Relaxed point defects in LiSiSe2 (P-1)

Each is one defect in a periodic cell, named by the atoms that it adds and removes. Nearby atoms may have rearranged, and its site needn't be the most stable one. Unless it was free, the lattice is the bulk crystal's, which may come from another functional.

One interstitial Si atom (Li18Se36Si19, charge +2), relaxed in r2SCAN:
73
Lattice="0.5355 5.8227 -9.9778 9.8248 8.0326 -0.0067 10.607 -8.0423 0.0055" pbc="T T T"
Li 20.814 5.813 -9.968
Li 14.013 6.109 -9.968
Li 5.149 6.849 -9.531
Si 8.183 9.035 -9.496
Si 11.902 1.024 -9.436
Si 14.977 9.12 -9.383
Se 8.247 3.232 -9.251
Se 11.172 11.346 -9.25
Se 14.982 3.228 -9.149
Se 13.2 -0.889 -9.011
Se 9.598 7.243 -8.981
Se 16.349 7.259 -8.984
Li 8.856 0.688 -8.207
Li 11.912 8.85 -8.179
Si 15.629 1.044 -8.071
Se 17.974 2.031 -7.488
Se 10.006 -1.758 -7.403
Se 11.36 2.117 -7.414
Se 4.56 2.162 -7.375
Se 6.304 6.151 -7.419
Se 13.058 6.35 -7.435
Si 12.132 -1.331 -6.984
Si 8.419 6.712 -7.039
Si 15.196 6.781 -7.007
Li 7.017 3.616 -6.835
Li 13.639 3.869 -6.752
Li 10.086 11.842 -6.755
Si 12.514 0.713 -5.986
Se 2.764 5.042 -5.969
Se 9.661 5.08 -5.96
Se 16.388 5.065 -5.979
Si 8.634 8.735 -5.958
Si 5.749 0.762 -5.942
Se 7.895 1.322 -5.785
Se 14.711 1.328 -5.791
Se 10.724 9.437 -5.813
Li 8.905 -1.122 -4.987
Li 11.885 6.926 -4.979
Li 5.273 6.927 -4.89
Se 6.281 4.49 -4.217
Se 13.055 4.512 -4.159
Se 10.063 -3.491 -4.116
Si 12.186 -2.893 -3.951
Se 4.533 0.848 -3.958
Se 18.026 0.763 -3.981
Si 8.395 5.123 -3.994
Si 15.178 5.142 -3.986
Se 11.425 0.868 -3.946
Li 7.261 2.119 -3.231
Li 10.868 -5.886 -3.122
Si 5.728 -0.858 -2.95
Si 12.581 -0.869 -2.911
Li 13.904 2.281 -2.87
Si 8.688 7.148 -2.936
Se 7.878 -0.445 -2.556
Se 13.418 -4.261 -2.5
Se 14.692 -0.376 -2.457
Se 9.6 3.779 -2.518
Se 16.355 3.774 -2.507
Se 10.802 7.663 -2.519
Li 5.261 5.165 -1.864
Li 9.001 -2.909 -1.724
Li 11.961 5.213 -1.732
Se 4.559 -1.325 -0.971
Se 7.499 6.655 -0.981
Se 11.422 -1.345 -0.922
Se 5.998 2.627 -0.879
Se 9.642 -5.418 -0.677
Se 12.67 2.721 -0.619
Si 5.954 -3.174 -0.491
Si 12.726 -3.235 -0.524
Si 8.943 4.865 -0.528
Li 7.234 -0.188 -0.084

One interstitial Si atom (Li18Se36Si19, charge +4), loosely relaxed in r2SCAN:
73
Lattice="0.5355 5.8227 -9.9778 9.8248 8.0326 -0.0067 10.607 -8.0423 0.0055" pbc="T T T"
Li 20.918 5.802 -9.962
Si 8.129 9.053 -9.521
Si 12.045 0.964 -9.429
Si 15.004 9.074 -9.431
Se 8.291 3.175 -9.308
Se 15.106 3.532 -9.281
Se 11.172 11.331 -9.221
Se 16.337 7.16 -9.082
Se 2.784 7.142 -9.024
Se 9.538 7.281 -8.97
Li 5.18 7.866 -8.557
Li 8.857 0.655 -8.3
Li 11.863 8.908 -8.23
Se 12.991 6.457 -7.468
Se 10.151 -1.695 -7.365
Se 4.639 2.065 -7.384
Se 11.429 2.087 -7.436
Se 18.161 2.218 -7.417
Se 6.336 6.028 -7.438
Si 15.837 2.804 -7.251
Si 15.157 6.749 -7.133
Si 12.297 -1.344 -7.011
Si 8.399 6.723 -7.02
Li 7.08 3.507 -6.891
Li 12.809 4.162 -6.666
Li 10.113 11.884 -6.744
Se 16.33 4.875 -6.102
Si 5.833 0.662 -5.957
Si 12.573 0.728 -6
Se 2.879 5.015 -5.967
Se 9.695 5.12 -5.953
Si 8.679 8.712 -5.854
Se 7.969 1.217 -5.825
Se 14.918 1.26 -5.844
Se 10.758 9.428 -5.808
Li 5.26 6.517 -5.009
Li 9.276 -0.938 -4.854
Li 11.909 7.003 -4.929
Se 6.367 4.328 -4.21
Se 10.123 -3.508 -4.129
Se 13.041 4.428 -4.149
Si 12.247 -2.925 -3.977
Se 4.578 0.727 -4.01
Se 11.482 0.864 -3.974
Si 15.164 5 -3.952
Si 8.444 5.077 -3.97
Se 18.093 0.772 -3.9
Li 7.255 2.035 -3.179
Li 10.906 -5.929 -3.127
Si 5.796 -0.946 -2.992
Si 12.651 -0.896 -2.967
Si 8.735 7.112 -2.914
Li 13.953 2.234 -2.839
Se 14.775 -0.379 -2.656
Se 13.524 -4.252 -2.504
Se 7.911 -0.485 -2.521
Se 16.385 3.635 -2.545
Se 9.622 3.739 -2.471
Se 10.854 7.618 -2.506
Li 5.413 5.103 -1.943
Li 9.054 -2.928 -1.711
Li 11.973 5.221 -1.677
Se 4.61 -1.428 -1.046
Se 7.528 6.662 -0.968
Se 11.506 -1.354 -0.949
Se 9.787 -5.426 -0.683
Se 5.829 2.642 -0.706
Si 12.775 -3.255 -0.567
Se 12.67 2.72 -0.646
Si 6 -3.244 -0.542
Si 8.947 4.867 -0.512
Li 6.935 -0.165 -0.019
Li 13.401 0.333 -0.009

One interstitial Si atom (Li18Se36Si19, charge -2), relaxed in r2SCAN:
73
Lattice="0.5355 5.8227 -9.9778 9.8248 8.0326 -0.0067 10.607 -8.0423 0.0055" pbc="T T T"
Li 0.793 5.864 -9.755
Si 12.221 0.763 -9.521
Si 14.98 9.025 -9.488
Se 8.233 3.173 -9.351
Se 15.226 3.178 -9.36
Si 8.204 9.001 -9.426
Se 11.225 11.243 -9.266
Se 2.937 7.119 -8.985
Se 9.621 7.174 -8.989
Se 16.413 7.221 -9.044
Li 5.028 8.613 -8.365
Li 9.088 0.678 -8.308
Li 11.932 8.732 -8.285
Se 11.482 2.188 -7.806
Se 10.007 -1.749 -7.474
Se 4.553 2.095 -7.475
Se 6.33 6.194 -7.479
Se 13.143 6.234 -7.543
Se 7.591 10.057 -7.418
Li 13.9 3.661 -7.062
Si 15.245 6.743 -7.086
Si 8.443 6.677 -7.023
Li 7.057 3.66 -6.904
Li 10.077 11.829 -6.804
Si 12.594 1 -6.181
Si 11.624 -1.095 -6.042
Si 5.744 0.724 -6.007
Se 14.791 1.381 -5.959
Se 9.623 4.965 -5.987
Se 16.461 5.086 -5.986
Si 8.799 8.702 -5.972
Se 2.661 5.243 -5.911
Se 7.861 1.321 -5.804
Se 10.935 9.296 -5.836
Li 8.611 -1.259 -5.172
Li 15.468 -1.162 -5.096
Li 12.076 7.004 -4.983
Se 11.49 1.925 -4.381
Se 6.265 4.473 -4.199
Se 13.113 4.662 -4.242
Se 10.131 -3.785 -4.135
Si 10.676 -0.245 -4.03
Se 4.487 0.768 -4.04
Se 18.203 0.751 -3.972
Si 8.391 5.071 -4.001
Si 15.226 5.174 -4
Si 12.27 -3.154 -3.854
Li 13.893 2.085 -3.301
Li 11.022 -6.038 -3.069
Li 7.187 2.123 -3.124
Si 5.692 -0.869 -2.888
Si 8.765 7.085 -2.935
Si 12.382 -1.134 -2.828
Se 14.524 -0.443 -2.609
Se 16.366 3.721 -2.582
Se 7.809 -0.425 -2.526
Se 2.948 3.506 -2.527
Se 9.546 3.717 -2.491
Se 10.902 7.489 -2.532
Li 12.041 5.075 -1.762
Li 5.21 5.183 -1.835
Li 9.211 -3.132 -1.696
Se 7.566 6.643 -0.981
Se 4.487 -1.439 -0.945
Se 11.456 -1.691 -0.77
Se 9.859 -5.584 -0.739
Se 5.98 2.522 -0.709
Se 12.717 2.577 -0.735
Si 5.935 -3.242 -0.574
Si 12.947 -3.446 -0.526
Si 8.941 4.815 -0.502
Li 13.673 -0.136 -0.078
Li 6.791 -0.02 -0.016

One interstitial Si atom (Li18Se36Si19, charge -4), loosely relaxed in r2SCAN:
73
Lattice="0.5355 5.8227 -9.9778 9.8248 8.0326 -0.0067 10.607 -8.0423 0.0055" pbc="T T T"
Li 14.343 5.901 -9.835
Si 15.018 8.987 -9.527
Si 9.016 11.406 -9.481
Si 11.937 1.12 -9.398
Se 8.139 3.289 -9.415
Si 8.154 9.201 -9.406
Se 11.254 11.46 -9.335
Se 16.467 7.348 -9.159
Se 13.271 -0.731 -9.054
Se 15.08 3.268 -9.075
Se 9.581 7.321 -9.044
Li 8.601 0.903 -8.456
Li 11.898 8.847 -8.339
Li 15.59 0.525 -8.236
Se 9.81 -1.308 -7.796
Se 6.308 6.126 -7.554
Se 4.568 1.929 -7.466
Se 11.295 2.049 -7.366
Si 19.169 4.425 -7.409
Se 13.266 6.104 -7.373
Se 7.22 9.753 -7.309
Si 12.04 -1.666 -7.161
Si 8.423 6.652 -7.097
Li 13.572 3.508 -6.769
Li 6.927 3.637 -6.827
Li 1.168 3.753 -6.562
Si 15.299 6.291 -6.392
Se 17.097 4.816 -6.335
Si 12.425 0.408 -6.078
Se 9.666 4.997 -6.092
Si 5.784 0.563 -6.005
Si 8.708 8.64 -5.99
Se 7.871 1.329 -5.87
Se 10.849 9.244 -5.899
Se 14.552 1.08 -5.811
Se 3.37 4.519 -5.457
Li 11.775 6.656 -5.193
Li 8.958 -1.082 -5.058
Li 4.975 6.652 -5.042
Se 6.399 4.558 -4.203
Si 14.907 5.384 -4.179
Se 10.345 -3.43 -4.134
Se 12.862 4.466 -4.104
Se 11.351 0.602 -3.994
Se 18.229 0.729 -3.976
Se 4.567 0.998 -4.017
Si 8.569 4.973 -3.958
Si 12.531 -3.034 -3.851
Li 10.88 -5.911 -3.212
Li 7.282 2.21 -3.179
Li 13.87 2.152 -3.156
Si 8.847 7.047 -2.984
Si 12.663 -0.948 -2.881
Si 5.543 -0.781 -2.92
Se 16.215 3.965 -2.756
Se 9.593 3.492 -2.684
Se 7.737 -0.427 -2.596
Se 10.947 7.623 -2.577
Se 14.747 -0.351 -2.418
Se 13.481 -4.303 -2.166
Li 9.025 -2.815 -1.813
Li 11.623 4.907 -1.763
Li 5.273 5.129 -1.778
Se 18.123 -1.108 -1.105
Se 4.455 -1.271 -0.921
Se 11.451 -1.312 -0.917
Se 9.753 -5.253 -0.817
Se 12.644 2.562 -0.672
Se 5.965 2.683 -0.729
Si 5.819 -3.158 -0.641
Si 12.793 -3.126 -0.314
Li 10.659 -7.776 -0.222
Li 6.772 0.06 -0.076

One interstitial Si atom (Li18Se36Si19, charge +3, atomic moments summing to 0.6 μB), loosely relaxed in r2SCAN:
73
Lattice="0.5355 5.8227 -9.9778 9.8248 8.0326 -0.0067 10.607 -8.0423 0.0055" pbc="T T T"
Li 14.007 6.141 -9.966
Li 5.146 6.557 -9.675
Si 8.153 9.051 -9.49
Si 11.917 1.078 -9.401
Si 14.976 9.107 -9.386
Se 11.157 11.322 -9.284
Se 8.202 3.273 -9.237
Se 15.029 3.099 -9.122
Se 9.546 7.252 -8.968
Se 16.36 7.256 -8.99
Se 13.383 -0.709 -8.904
Li 8.849 0.702 -8.215
Li 11.92 8.855 -8.183
Si 15.693 0.93 -8
Se 10.095 -1.745 -7.458
Se 17.955 2.045 -7.483
Se 4.562 2.158 -7.381
Se 11.388 2.157 -7.374
Se 13.069 6.332 -7.443
Se 6.137 6.453 -7.355
Si 8.359 6.785 -7.026
Si 15.207 6.771 -7.017
Si 12.193 -1.302 -6.949
Li 7.001 3.57 -6.811
Li 13.665 3.871 -6.772
Li 10.156 11.879 -6.754
Se 9.504 5.051 -6.033
Se 16.421 5.063 -5.997
Si 12.525 0.746 -5.945
Si 5.746 0.752 -5.95
Se 2.802 5.065 -5.942
Si 8.637 8.785 -5.925
Se 7.894 1.308 -5.786
Se 14.758 1.303 -5.801
Se 10.731 9.457 -5.817
Li 8.843 -1.199 -5.057
Li 11.934 6.901 -4.989
Li 15.849 -1.063 -4.759
Se 6.212 4.497 -4.248
Se 13.081 4.458 -4.193
Se 10.073 -3.471 -4.121
Se 4.522 0.832 -3.965
Se 18.032 0.799 -3.953
Si 8.329 5.121 -4.01
Si 15.199 5.109 -4.012
Si 12.193 -2.869 -3.938
Se 11.489 0.932 -3.894
Li 7.183 2.099 -3.277
Li 10.901 -5.866 -3.107
Si 5.718 -0.885 -2.983
Si 8.674 7.144 -2.951
Si 12.603 -0.848 -2.888
Li 13.911 2.281 -2.833
Se 7.869 -0.449 -2.604
Se 13.407 -4.258 -2.494
Se 9.521 3.751 -2.545
Se 16.383 3.758 -2.513
Se 10.797 7.632 -2.543
Se 14.715 -0.372 -2.406
Li 5.22 5.182 -1.862
Li 11.935 5.16 -1.771
Li 9.007 -2.905 -1.736
Se 4.509 -1.408 -1.038
Se 18.088 -1.385 -0.99
Se 11.457 -1.324 -0.891
Se 5.881 2.611 -0.763
Se 9.684 -5.429 -0.637
Se 12.661 2.716 -0.614
Si 8.913 4.864 -0.554
Si 5.947 -3.197 -0.509
Si 12.742 -3.227 -0.52
Li 7.367 -0.202 -0.181
Li 20.31 -0.026 -0.016

One interstitial Si atom (Li18Se36Si19, charge +1, atomic moments summing to 0.4 μB), loosely relaxed in r2SCAN:
73
Lattice="0.5355 5.8227 -9.9778 9.8248 8.0326 -0.0067 10.607 -8.0423 0.0055" pbc="T T T"
Li 20.712 5.818 -9.934
Si 8.128 9.042 -9.457
Li 5.091 6.972 -9.416
Si 14.984 9.129 -9.387
Si 12.254 0.966 -9.345
Se 8.279 3.192 -9.268
Se 15.047 3.507 -9.205
Se 11.129 11.296 -9.247
Se 2.525 6.767 -9.023
Se 9.579 7.243 -9.016
Se 16.351 7.269 -8.988
Si 15.065 1.269 -8.32
Li 9.005 0.666 -8.237
Li 11.873 8.85 -8.184
Se 7.454 10.079 -7.461
Se 11.411 2.072 -7.437
Se 4.567 2.172 -7.383
Se 6.338 6.115 -7.449
Se 13.059 6.363 -7.422
Se 9.97 -1.776 -7.322
Si 8.439 6.717 -7.052
Si 12.131 -1.412 -6.956
Si 15.2 6.796 -7.008
Li 7.047 3.626 -6.851
Li 9.959 11.739 -6.785
Li 13.595 3.879 -6.701
Si 12.507 0.677 -5.988
Se 9.675 5.063 -5.982
Se 16.393 5.087 -5.964
Si 8.695 8.75 -5.991
Si 5.755 0.776 -5.942
Se 14.683 1.362 -5.898
Se 2.736 4.972 -5.911
Se 7.899 1.32 -5.778
Se 10.805 9.395 -5.778
Li 8.835 -1.205 -4.975
Li 5.341 6.976 -4.981
Li 11.884 6.955 -4.979
Se 6.288 4.5 -4.24
Se 10.054 -3.548 -4.059
Se 13.054 4.534 -4.143
Se 18.063 0.744 -4.011
Se 4.53 0.846 -3.958
Se 11.389 0.877 -3.978
Si 8.408 5.109 -4.016
Si 15.182 5.152 -3.97
Si 12.167 -2.904 -3.921
Li 7.251 2.129 -3.201
Li 10.94 -5.898 -3.045
Si 8.703 7.132 -2.957
Si 5.731 -0.85 -2.93
Si 12.536 -0.845 -2.937
Li 13.852 2.272 -2.914
Se 14.664 -0.331 -2.555
Se 7.875 -0.441 -2.532
Se 9.582 3.754 -2.527
Se 16.355 3.763 -2.513
Se 10.817 7.615 -2.515
Se 13.457 -4.175 -2.448
Li 5.264 5.202 -1.914
Li 11.941 5.211 -1.703
Li 9.11 -2.962 -1.642
Se 11.389 -1.261 -0.95
Se 7.493 6.643 -1.012
Se 4.577 -1.327 -0.948
Se 5.965 2.645 -0.879
Se 9.914 -5.382 -0.63
Se 12.675 2.73 -0.622
Si 5.972 -3.182 -0.499
Si 12.765 -3.113 -0.48
Si 8.904 4.825 -0.531
Li 7.16 -0.203 -0.026
Li 13.449 0.307 -0.002

One interstitial Si atom (Li18Se36Si19, charge -1, atomic moments summing to 0.5 μB), loosely relaxed in r2SCAN:
73
Lattice="0.5355 5.8227 -9.9778 9.8248 8.0326 -0.0067 10.607 -8.0423 0.0055" pbc="T T T"
Li 7.369 5.809 -9.969
Li 0.778 5.835 -9.833
Si 12.172 0.776 -9.498
Si 14.993 9.045 -9.491
Se 15.203 3.163 -9.35
Si 8.195 9.007 -9.407
Se 8.254 3.169 -9.347
Se 11.222 11.256 -9.255
Se 16.406 7.217 -9.072
Se 9.619 7.185 -8.971
Se 13.452 -0.915 -8.833
Li 9.019 0.688 -8.334
Li 5.038 8.6 -8.325
Li 11.928 8.747 -8.273
Se 11.442 2.217 -7.791
Se 9.964 -1.781 -7.539
Se 4.581 2.107 -7.469
Se 6.321 6.208 -7.464
Se 13.136 6.241 -7.541
Se 7.575 10.067 -7.399
Si 15.246 6.738 -7.104
Li 13.907 3.696 -7.048
Si 8.437 6.69 -7.007
Li 7.075 3.666 -6.891
Li 10.054 11.774 -6.831
Si 11.654 -1.102 -6.245
Si 12.548 1.047 -6.165
Si 5.782 0.718 -6.031
Se 9.618 4.977 -5.975
Se 16.451 5.038 -6.043
Si 8.796 8.715 -5.958
Se 14.731 1.394 -5.9
Se 2.63 5.236 -5.902
Se 7.908 1.287 -5.83
Se 10.933 9.318 -5.814
Li 8.657 -1.386 -5.284
Li 15.503 -1.179 -5.079
Li 12.069 7.009 -4.974
Se 11.391 1.927 -4.363
Se 6.258 4.47 -4.195
Se 13.132 4.663 -4.221
Se 10.088 -3.748 -4.125
Si 10.794 -0.285 -4.134
Se 4.586 0.771 -4.031
Se 18.197 0.761 -3.961
Si 8.381 5.084 -3.993
Si 15.264 5.143 -4.028
Si 12.233 -3.16 -3.85
Li 13.854 2.119 -3.241
Li 10.998 -6.046 -3.086
Li 7.204 2.133 -3.122
Si 5.813 -0.888 -2.956
Si 8.756 7.095 -2.923
Si 12.385 -1.163 -2.762
Se 14.494 -0.434 -2.582
Se 16.388 3.702 -2.59
Se 7.948 -0.452 -2.547
Se 2.915 3.503 -2.533
Se 9.529 3.736 -2.472
Se 10.9 7.501 -2.522
Li 5.25 5.138 -1.806
Li 12.032 5.101 -1.754
Li 9.166 -3.13 -1.68
Se 4.604 -1.377 -1.007
Se 7.556 6.652 -0.97
Se 11.414 -1.706 -0.755
Se 9.843 -5.582 -0.742
Se 5.98 2.511 -0.702
Se 12.717 2.612 -0.73
Si 5.966 -3.235 -0.588
Si 12.933 -3.462 -0.516
Si 8.93 4.826 -0.481
Li 13.658 -0.109 -0.044

One interstitial Si atom (Li18Se36Si19, charge -3, atomic moments summing to 0.6 μB), relaxed in r2SCAN:
73
Lattice="0.5355 5.8227 -9.9778 9.8248 8.0326 -0.0067 10.607 -8.0423 0.0055" pbc="T T T"
Li 14.37 5.907 -9.821
Si 11.995 1.087 -9.451
Si 15.024 8.992 -9.494
Si 9.009 11.383 -9.492
Se 8.154 3.267 -9.404
Si 8.165 9.17 -9.435
Se 11.243 11.488 -9.283
Se 15.11 3.253 -9.159
Se 13.369 -0.75 -9.104
Se 9.585 7.295 -9.05
Se 16.479 7.351 -9.125
Li 8.63 0.872 -8.414
Li 5.034 8.575 -8.268
Li 11.928 8.76 -8.297
Se 9.921 -1.401 -7.717
Se 6.296 6.125 -7.557
Se 4.568 1.93 -7.426
Se 11.348 2.032 -7.41
Si 19.139 4.314 -7.397
Se 13.277 6.085 -7.376
Se 7.236 9.736 -7.325
Si 12.187 -1.516 -7.168
Si 8.415 6.627 -7.106
Li 6.925 3.617 -6.851
Li 13.618 3.532 -6.793
Li 1.054 3.596 -6.571
Si 15.301 6.283 -6.381
Se 17.101 4.807 -6.319
Se 9.617 4.955 -6.082
Si 12.506 0.514 -6.039
Si 5.796 0.552 -5.994
Si 8.698 8.609 -5.989
Se 7.884 1.315 -5.859
Se 10.85 9.195 -5.866
Se 14.619 1.175 -5.816
Se 3.153 4.944 -5.678
Li 11.762 6.604 -5.178
Li 8.896 -1.11 -5.043
Li 5.122 6.838 -4.993
Se 6.304 4.55 -4.216
Si 14.896 5.367 -4.165
Se 10.285 -3.425 -4.123
Se 12.85 4.452 -4.097
Se 11.346 0.67 -4.016
Se 18.19 0.706 -3.989
Se 4.566 0.972 -4.012
Si 8.486 4.95 -3.967
Si 12.424 -2.912 -3.854
Li 10.909 -5.942 -3.202
Li 7.251 2.18 -3.167
Li 13.911 2.225 -3.074
Si 8.793 7.017 -2.986
Si 12.641 -0.864 -2.856
Si 5.539 -0.801 -2.904
Se 9.526 3.499 -2.669
Se 16.205 3.948 -2.739
Se 7.734 -0.448 -2.59
Se 10.904 7.561 -2.585
Se 14.734 -0.307 -2.42
Se 13.496 -4.267 -2.324
Li 8.998 -2.824 -1.783
Li 11.602 4.912 -1.755
Li 5.306 5.141 -1.758
Se 18.094 -1.112 -1.087
Se 4.451 -1.287 -0.906
Se 11.447 -1.309 -0.904
Se 9.781 -5.306 -0.81
Se 5.963 2.658 -0.744
Si 5.823 -3.166 -0.622
Se 12.644 2.572 -0.634
Si 12.829 -3.136 -0.402
Li 10.675 -7.829 -0.219
Li 6.773 0.041 -0.078

One interstitial Se atom (Li18Se37Si18, charge +2), loosely relaxed in r2SCAN:
73
Lattice="0.5355 5.8227 -9.9778 9.8248 8.0326 -0.0067 10.607 -8.0423 0.0055" pbc="T T T"
Li 14.056 5.807 -9.914
Si 12.004 0.965 -9.471
Si 8.136 9.019 -9.466
Si 14.976 8.983 -9.466
Se 8.199 3.208 -9.364
Se 11.187 11.225 -9.366
Se 15.028 3.214 -9.346
Se 13.377 -0.876 -9.022
Se 9.492 7.157 -8.996
Se 16.394 7.179 -9.036
Li 15.651 0.751 -8.39
Li 11.924 8.745 -8.279
Li 8.933 0.696 -8.244
Se 10.019 -1.744 -7.526
Se 4.569 2.071 -7.476
Se 11.436 2.059 -7.451
Se 13.086 6.268 -7.472
Se 7.567 10.113 -7.456
Se 6.203 6.32 -7.409
Si 12.164 -1.394 -7.082
Si 15.224 6.709 -7.071
Li 7.029 3.53 -7.02
Li 13.71 3.741 -6.969
Si 8.412 6.761 -6.99
Li 9.983 11.731 -6.935
Se 2.559 4.775 -6.185
Se 9.494 4.953 -6.071
Si 12.555 0.629 -6.009
Si 5.739 0.699 -5.997
Se 16.403 4.987 -6.049
Si 8.84 8.809 -5.992
Se 14.718 1.278 -5.924
Se 10.977 9.323 -5.905
Se 7.848 1.363 -5.759
Li 8.853 -1.286 -5.122
Se 5.318 6.742 -5.125
Li 12.096 7.002 -4.984
Se 13.007 4.448 -4.29
Se 10.011 -3.572 -4.212
Se 6.174 4.582 -4.229
Si 12.147 -3.011 -4.117
Si 15.14 5.028 -4.09
Si 8.381 5.158 -4.059
Se 4.508 0.733 -4.012
Se 11.396 0.793 -4.005
Li 16.088 1.058 -3.825
Se 18.573 1.079 -3.846
Li 11.091 -5.895 -3.058
Li 7.305 1.855 -3.077
Si 5.687 -0.997 -3.013
Si 12.525 -0.982 -3.05
Li 13.516 2.258 -3.037
Si 8.812 7.152 -2.95
Se 7.855 -0.617 -2.656
Se 13.369 -4.342 -2.618
Se 9.428 3.688 -2.626
Se 16.311 3.65 -2.612
Se 14.671 -0.539 -2.52
Se 10.951 7.493 -2.532
Li 9.063 -3.041 -1.795
Li 12.03 5.099 -1.76
Li 5.2 5.028 -1.696
Se 11.382 -1.434 -1.073
Se 4.544 -1.442 -1.026
Se 7.548 6.651 -1.045
Se 9.727 -5.475 -0.704
Se 5.901 2.486 -0.736
Se 12.66 2.526 -0.663
Si 5.909 -3.282 -0.58
Si 12.766 -3.269 -0.605
Si 8.905 4.794 -0.585
Li 7.002 -0.132 -0.282
Li 9.811 8.003 -0.03

One interstitial Se atom (Li18Se37Si18, charge +4), relaxed in r2SCAN:
73
Lattice="0.5355 5.8227 -9.9778 9.8248 8.0326 -0.0067 10.607 -8.0423 0.0055" pbc="T T T"
Li 7.238 5.818 -9.938
Li 14.203 5.545 -9.78
Se 11.636 10.788 -9.689
Si 12.002 1.057 -9.467
Si 8.235 8.827 -9.455
Se 15.08 3.187 -9.323
Si 14.874 9.263 -9.263
Se 8.064 3.293 -9.219
Se 13.443 -0.787 -9.103
Se 9.579 6.987 -8.991
Se 16.174 7.371 -9.007
Li 8.67 0.979 -8.277
Li 5.158 8.682 -8.289
Li 11.729 8.161 -7.954
Se 10.212 -1.676 -7.528
Se 11.385 2.103 -7.467
Se 7.556 9.93 -7.521
Se 13.066 6.109 -7.449
Se 6.237 6.232 -7.444
Se 4.508 2.247 -7.261
Si 12.446 -1.199 -7.079
Li 1.725 3.109 -7.019
Si 8.377 6.607 -7.028
Si 15.133 6.786 -6.977
Li 13.969 3.655 -6.861
Li 6.886 3.746 -6.76
Se 19.852 4.272 -6.447
Si 12.62 0.807 -5.992
Se 9.573 4.92 -5.997
Se 16.407 5.121 -5.995
Se 3.003 5.167 -6.012
Si 8.724 8.628 -5.977
Si 5.68 0.763 -5.88
Se 14.767 1.322 -5.809
Se 7.81 1.389 -5.793
Se 10.883 9.163 -5.713
Li 11.856 6.675 -5.059
Li 5.438 7.071 -4.985
Li 8.965 -0.661 -4.73
Se 10.249 -3.203 -4.16
Se 13.092 4.443 -4.188
Se 11.318 0.8 -4.069
Se 6.212 4.609 -4.098
Si 12.522 -2.734 -3.97
Si 8.378 5.056 -4.017
Si 15.193 5.173 -4.004
Se 18.153 0.702 -3.945
Se 4.513 0.885 -3.9
Li 14.199 2.237 -3.402
Li 11.031 -5.934 -3.078
Li 7.088 2.137 -3.141
Si 5.699 -0.838 -2.928
Si 12.621 -0.703 -2.881
Si 8.809 7.052 -2.93
Se 9.562 3.535 -2.717
Se 13.454 -4.283 -2.574
Se 16.353 3.809 -2.486
Se 10.914 7.634 -2.516
Se 7.824 -0.415 -2.431
Se 14.584 0.009 -2.219
Li 12.192 5.468 -2.077
Li 5.398 5.007 -1.593
Li 8.763 -2.778 -1.499
Se 11.32 -1.445 -1.077
Se 4.469 -1.286 -0.994
Se 7.84 6.486 -0.836
Se 9.68 -5.388 -0.661
Se 5.948 2.52 -0.725
Si 9.008 4.488 -0.714
Si 12.796 -3.203 -0.582
Si 5.819 -3.118 -0.528
Se 12.294 2.931 -0.333
Li 10.639 -7.761 -0.23

One interstitial Se atom (Li18Se37Si18, charge -2), relaxed in r2SCAN:
73
Lattice="0.5355 5.8227 -9.9778 9.8248 8.0326 -0.0067 10.607 -8.0423 0.0055" pbc="T T T"
Li 14.851 5.613 -9.859
Li 20.877 5.805 -9.937
Si 11.897 0.94 -9.409
Se 14.95 2.986 -9.368
Se 16.308 7.85 -9.356
Si 8.245 9.048 -9.439
Si 14.701 9.39 -9.435
Se 11.186 11.376 -9.268
Se 8.08 3.419 -9.225
Se 13.367 -0.834 -8.982
Se 9.607 7.182 -8.988
Se 17.138 5.179 -8.464
Li 8.699 0.837 -8.366
Li 15.707 0.67 -8.225
Li 12.008 8.527 -8.176
Se 13.419 6.12 -7.586
Se 10.15 -1.765 -7.406
Se 11.399 2.071 -7.413
Se 6.25 6.309 -7.431
Se 7.609 10.1 -7.424
Si 15.668 6.432 -7.301
Se 4.469 2.007 -7.246
Si 12.262 -1.302 -6.975
Si 8.399 6.692 -7.04
Li 9.899 11.729 -6.891
Li 6.969 3.654 -6.787
Li 14.068 3.738 -6.772
Si 5.903 0.476 -6.188
Se 9.573 4.949 -6.064
Si 8.785 8.698 -5.985
Si 12.6 0.722 -5.937
Se 7.953 1.294 -5.856
Se 2.852 5.034 -5.95
Se 10.916 9.294 -5.836
Se 14.716 1.341 -5.734
Se 16.411 4.825 -5.563
Li 8.748 -1.354 -5.079
Li 12.323 6.973 -5.101
Li 15.776 -1.088 -4.957
Se 10.051 -3.613 -4.202
Se 4.601 0.684 -4.205
Se 6.275 4.485 -4.193
Se 12.952 4.566 -4.095
Si 12.173 -2.983 -4.004
Se 18.156 0.772 -4.002
Si 8.414 5.081 -4.046
Se 11.378 0.773 -3.938
Si 15.093 5.102 -3.791
Li 7.159 2.07 -3.253
Li 10.892 -5.91 -3.078
Si 8.783 7.111 -3.014
Si 12.512 -0.972 -2.909
Si 5.697 -0.862 -2.924
Li 13.777 2.185 -2.936
Se 13.322 -4.422 -2.587
Se 7.86 -0.46 -2.569
Se 9.601 3.725 -2.574
Se 14.646 -0.499 -2.495
Se 10.871 7.639 -2.527
Se 16.154 3.808 -2.223
Li 8.882 -2.941 -1.715
Li 5.206 5.062 -1.731
Li 11.957 5.192 -1.729
Se 7.584 6.611 -1.091
Se 11.314 -1.484 -0.987
Se 4.486 -0.991 -0.962
Se 6.006 2.584 -0.72
Se 12.477 2.778 -0.67
Se 9.604 -5.487 -0.635
Si 12.652 -3.361 -0.586
Si 8.997 4.828 -0.568
Si 5.693 -2.901 -0.383
Li 6.827 0.078 -0.052
